Relaxed structures: I41/amd Zr9S2(001) on Fm-3m YSb(100)

1 cell of Zr9S2(001) on 5 of YSb(100), with [010] along [01-3]; the film is strained by +0.1% and +0.1% in the plane and +0.0% along its normal. The learned potential PET-MAD placed the film on the substrate, for up to three pairs of terminations. DFT then relaxed up to 6 Å on each side of the interface, with the rest of the substrate held and the rest of the film rigid, and the same atoms of each slab alone.

The interface (12 S, 20 Sb, 20 Y and 54 Zr atoms), relaxed in r2SCAN+rVV10:
106
Lattice="4.3787 8.7574 0 -8.7574 4.3787 0 0 0 38.4" pbc="T T F"
Sb -0.003 0.008 6.931
Sb -4.381 4.386 6.931
Sb -0.003 4.386 6.931
Sb -4.381 8.765 6.931
Sb -0.003 8.765 6.931
Y -2.193 2.198 7.18
Y -6.572 6.577 7.18
Y -2.193 6.577 7.18
Y 2.186 6.577 7.18
Y -2.193 10.955 7.18
Y 0.001 0.006 10.089
Y -4.378 4.385 10.089
Y 0.001 4.385 10.089
Y -4.378 8.764 10.089
Y 0.001 8.764 10.089
Sb -2.191 2.196 10.169
Sb -6.569 6.575 10.169
Sb -2.191 6.575 10.169
Sb 2.188 6.575 10.169
Sb -2.191 10.953 10.169
Y 2.195 6.579 13.133
Sb -4.361 8.736 13.051
Sb -0.017 8.783 13.059
Y -2.163 6.528 13.242
Y -2.217 10.998 13.246
Sb -0.011 0.02 13.345
Y -2.164 2.228 13.294
Sb -4.38 4.385 13.32
Sb 0.017 4.371 13.308
Y -6.594 6.529 13.302
Y -4.437 8.604 15.917
Y 0.061 8.906 15.935
Sb 2.212 6.561 16.109
Y 0.121 4.313 16.493
Y -4.39 4.38 16.48
Sb -2.064 6.676 16.523
Sb -2.345 10.841 16.487
Y -0.14 0.1 16.646
Sb -2.207 2.29 16.604
Sb -6.548 6.507 16.718
Zr 0.696 7.173 18.5
Zr -4.921 10.308 18.477
Zr -2.08 8.76 18.882
Zr -4.668 7.231 19.07
Zr 0.599 10.223 19.093
Zr -2.312 11.827 19.24
Zr -1.877 5.641 19.261
Zr -1.101 2.766 20.039
Zr -4.29 4.348 19.968
Zr -7.405 5.969 20.003
Zr 3.079 8.081 20.379
Zr 1.541 5.056 20.465
Zr -0.171 7.762 21.221
Zr -3.984 9.724 21.206
S -5.619 7.551 21.481
S 1.478 9.911 21.502
S -3.273 12.327 21.545
S -0.892 5.151 21.555
Zr -3.063 6.784 21.894
Zr -1.094 10.692 21.886
Zr -2.685 3.56 22.591
Zr -5.854 5.156 22.595
Zr -0.535 0.891 22.913
Zr 0.757 3.442 22.915
Zr 2.3 6.548 23.756
Zr -0.682 6.083 23.935
Zr -5.06 8.271 23.932
Zr 0.904 9.203 23.932
Zr -3.476 11.39 23.933
Zr -2.08 8.738 24.11
Zr -4.905 3.071 24.913
Zr -3.637 5.643 24.915
Zr -1.392 2.915 25.275
Zr -7.146 5.796 25.275
Zr 1.326 4.627 25.988
Zr 3.275 8.468 25.991
S -1.275 5.358 26.333
S -5.272 7.349 26.332
S 1.112 10.122 26.332
S -2.884 12.11 26.333
Zr 0.377 7.524 26.674
Zr -4.538 9.948 26.676
Zr -2.833 7.232 27.408
Zr -1.326 10.24 27.408
Zr -3.009 3.73 27.801
Zr -5.528 4.99 27.796
Zr 0.113 2.165 28.793
Zr -0.425 5.217 28.78
Zr 2.297 6.549 28.836
Zr -5.889 7.949 28.781
Zr 1.735 9.528 28.777
Zr -3.732 12.254 28.779
Zr -0.818 8.107 29.648
Zr -3.339 9.368 29.658
Zr -5.105 2.679 30.072
Zr -3.429 6.039 30.077
Zr -2.077 3.261 30.685
Zr -6.461 5.454 30.685
Zr -0.752 0.438 31.278
Zr 0.978 3.902 31.282
S 1.032 9.805 31.35
S -3.09 11.864 31.35
S -1.067 5.604 31.354
S -5.191 7.665 31.352
Zr 1.068 7.161 31.54
Zr -5.236 10.313 31.54

The strained slab of I41/amd Zr9S2(001) alone (12 S and 54 Zr atoms), relaxed in r2SCAN+rVV10:
66
Lattice="4.3787 8.7574 0 -8.7574 4.3787 0 0 0 26.88" pbc="T T F"
Zr 0.709 7.334 6.84
Zr -4.875 10.126 6.84
Zr -2.082 8.73 7.507
Zr -1.595 5.734 7.636
Zr -4.774 7.324 7.635
Zr 0.611 10.135 7.633
Zr -2.575 11.728 7.633
Zr -4.274 4.351 8.436
Zr -1.122 2.778 8.739
Zr -7.422 5.926 8.739
Zr 1.563 5.075 8.803
Zr 3.029 8.007 8.803
Zr -0.131 7.755 9.709
Zr -4.034 9.706 9.708
S -0.899 5.175 10.036
S -5.642 7.544 10.034
S 1.477 9.918 10.034
S -3.266 12.286 10.035
Zr -3.067 6.767 10.356
Zr -1.097 10.694 10.354
Zr -2.726 3.579 11.1
Zr -5.817 5.124 11.1
Zr -0.536 0.867 11.431
Zr 0.75 3.458 11.432
Zr 2.296 6.542 12.273
Zr -5.064 8.265 12.449
Zr 0.901 9.197 12.448
Zr -0.685 6.077 12.451
Zr -3.479 11.383 12.45
Zr -2.083 8.732 12.626
Zr -4.908 3.065 13.429
Zr -3.64 5.636 13.431
Zr -1.396 2.909 13.792
Zr -7.149 5.79 13.792
Zr 1.322 4.621 14.505
Zr 3.272 8.461 14.507
S -1.279 5.352 14.849
S -5.276 7.343 14.848
S 1.109 10.116 14.849
S -2.887 12.104 14.85
Zr 0.373 7.518 15.19
Zr -4.542 9.942 15.192
Zr -2.837 7.226 15.924
Zr -1.329 10.234 15.925
Zr -3.012 3.724 16.318
Zr -5.531 4.984 16.313
Zr 0.11 2.159 17.31
Zr -0.428 5.211 17.297
Zr -5.892 7.943 17.297
Zr 1.732 9.522 17.294
Zr -3.735 12.248 17.296
Zr 2.294 6.543 17.352
Zr -0.822 8.101 18.164
Zr -3.342 9.362 18.175
Zr -5.108 2.673 18.588
Zr -3.432 6.033 18.593
Zr -2.081 3.255 19.201
Zr -6.465 5.448 19.202
Zr -0.756 0.432 19.794
Zr 0.974 3.896 19.798
S -1.071 5.598 19.871
S -5.194 7.659 19.868
S 1.029 9.799 19.866
S -3.093 11.858 19.866
Zr 1.064 7.155 20.056
Zr -5.24 10.306 20.056

The interface (12 S, 20 Sb, 20 Y and 54 Zr atoms), relaxed in r2SCAN+rVV10:
106
Lattice="4.3787 8.7574 0 -8.7574 4.3787 0 0 0 38.4" pbc="T T F"
Sb -0.003 0.008 6.631
Sb -4.381 4.386 6.631
Sb -0.003 4.386 6.631
Sb -4.381 8.765 6.631
Sb -0.003 8.765 6.631
Y -2.193 2.198 6.88
Y -6.572 6.577 6.88
Y -2.193 6.577 6.88
Y 2.186 6.577 6.88
Y -2.193 10.955 6.88
Y 0.001 0.006 9.789
Y -4.378 4.385 9.789
Y 0.001 4.385 9.789
Y -4.378 8.764 9.789
Y 0.001 8.764 9.789
Sb -2.191 2.196 9.869
Sb -6.569 6.575 9.869
Sb -2.191 6.575 9.869
Sb 2.188 6.575 9.869
Sb -2.191 10.953 9.869
Sb -0.013 4.404 12.759
Y -2.185 2.18 12.905
Sb -8.744 4.377 12.915
Sb -4.387 4.394 12.851
Y -6.573 6.585 12.929
Y -2.222 6.603 12.948
Sb -4.38 8.769 12.938
Y 2.196 6.579 12.95
Sb -0.006 8.75 12.988
Y -2.176 10.931 12.986
Y -0.107 4.459 15.651
Y -4.395 4.327 15.827
Sb -2.111 2.213 16.01
Y -4.372 8.841 16.033
Y -4.327 12.988 15.953
Sb 2.155 6.537 16.116
Sb -6.64 6.656 16.112
Y 0.026 8.738 16.1
Sb -2.316 6.562 16.309
Sb -2.085 10.906 16.26
Zr 0.038 2.087 18.31
Zr 1.451 4.535 18.439
Zr -1.99 4.516 18.635
Zr -5.228 6.162 18.704
S -4.704 8.837 18.818
S -7.266 4.335 18.908
S -0.021 6.572 18.992
S -2.455 1.863 19.102
Zr -4.854 3.072 19.078
Zr -2.445 7.588 19.293
Zr -3.125 10.649 20.027
Zr 0.227 8.936 20.156
Zr 2.316 6.353 20.489
Zr 3.568 8.914 20.464
Zr 0.764 3.239 21.244
Zr -3.634 5.426 21.23
Zr -6.627 4.879 21.344
Zr -5.001 8.122 21.307
Zr -2.282 2.777 21.411
Zr -0.65 5.921 21.371
Zr -2.087 8.523 22.342
Zr -0.83 11.076 22.354
Zr -4.31 11.236 22.716
Zr 1.436 8.364 22.755
Zr -0.234 1.313 23.435
Zr 1.715 5.153 23.438
S -2.835 2.043 23.78
S -6.833 4.035 23.779
S -0.448 6.808 23.78
S -4.444 8.795 23.78
Zr -1.183 4.21 24.121
Zr -6.098 6.633 24.123
Zr -4.389 3.919 24.838
Zr -2.89 6.924 24.837
Zr -0.163 9.167 25.2
Zr -2.735 10.435 25.2
Zr 2.929 7.611 26.003
Zr -1.914 1.837 26.179
Zr -7.555 4.628 26.179
Zr 0.277 6.214 26.178
Zr -5.361 9.007 26.18
Zr 0.74 3.234 26.357
Zr -2.327 4.769 27.221
Zr -4.953 6.073 27.223
Zr -5.066 2.571 27.538
Zr -2.213 8.272 27.533
Zr 0.961 8.594 28.309
Zr -3.865 11 28.312
S -2.623 2.451 28.596
S -6.63 4.449 28.598
S -0.651 6.391 28.595
S -4.654 8.386 28.601
Zr -0.419 0.915 28.871
Zr 1.897 5.542 28.872
Zr -0.759 3.979 29.901
Zr -4.245 4.208 29.912
Zr -3.031 6.628 29.916
Zr -6.528 6.863 29.91
Zr -1.447 9.796 30.234
Zr 2.927 7.61 30.889
Zr -2.884 1.533 30.975
Zr -7.209 3.692 30.973
Zr -0.073 7.152 30.973
Zr -4.405 9.305 30.979
Zr -0.076 1.62 31.806
Zr 1.539 4.845 31.806

The strained slab of I41/amd Zr9S2(001) alone (12 S and 54 Zr atoms), relaxed in r2SCAN+rVV10:
66
Lattice="4.3787 8.7574 0 -8.7574 4.3787 0 0 0 26.88" pbc="T T F"
Zr 0.104 1.982 6.717
Zr 1.353 4.478 6.718
S -2.509 1.951 7.061
S -7.11 4.25 7.06
Zr -1.939 4.564 7.109
Zr -5.36 6.274 7.109
S -0.189 6.588 7.06
S -4.79 8.887 7.061
Zr -4.75 3.22 7.664
Zr -2.55 7.618 7.665
Zr 0.226 8.955 8.312
Zr -3.146 10.64 8.312
Zr 2.276 6.32 8.696
Zr 3.56 8.896 8.695
Zr 0.729 3.23 9.451
Zr -2.275 2.678 9.607
Zr -6.673 4.873 9.607
Zr -3.65 5.419 9.576
Zr -0.626 5.966 9.607
Zr -5.024 8.16 9.608
Zr -2.091 8.535 10.591
Zr -0.83 11.062 10.591
Zr 1.421 8.358 10.949
Zr -4.342 11.236 10.95
Zr -0.245 1.311 11.687
Zr 1.705 5.151 11.69
S -2.846 2.041 12.031
S -6.843 4.033 12.031
S -0.459 6.806 12.031
S -4.454 8.793 12.032
Zr -1.194 4.207 12.373
Zr -6.109 6.631 12.375
Zr -4.399 3.917 13.089
Zr -2.901 6.921 13.088
Zr -0.174 9.164 13.452
Zr -2.745 10.433 13.451
Zr 2.919 7.609 14.255
Zr -1.925 1.835 14.43
Zr -7.565 4.626 14.43
Zr 0.267 6.212 14.43
Zr -5.372 9.005 14.432
Zr 0.729 3.231 14.609
Zr -2.338 4.766 15.472
Zr -4.964 6.071 15.475
Zr -5.077 2.569 15.789
Zr -2.224 8.27 15.784
Zr 0.951 8.592 16.561
Zr -3.876 10.998 16.564
S -2.634 2.449 16.847
S -6.641 4.447 16.849
S -0.662 6.389 16.846
S -4.665 8.384 16.852
Zr -0.43 0.913 17.122
Zr 1.887 5.539 17.124
Zr -0.769 3.976 18.153
Zr -4.255 4.206 18.163
Zr -3.042 6.626 18.167
Zr -6.538 6.861 18.162
Zr -1.457 9.793 18.486
Zr 2.916 7.607 19.14
Zr -2.895 1.531 19.227
Zr -7.22 3.69 19.224
Zr -0.084 7.15 19.224
Zr -4.416 9.303 19.231
Zr -0.087 1.617 20.057
Zr 1.528 4.843 20.058
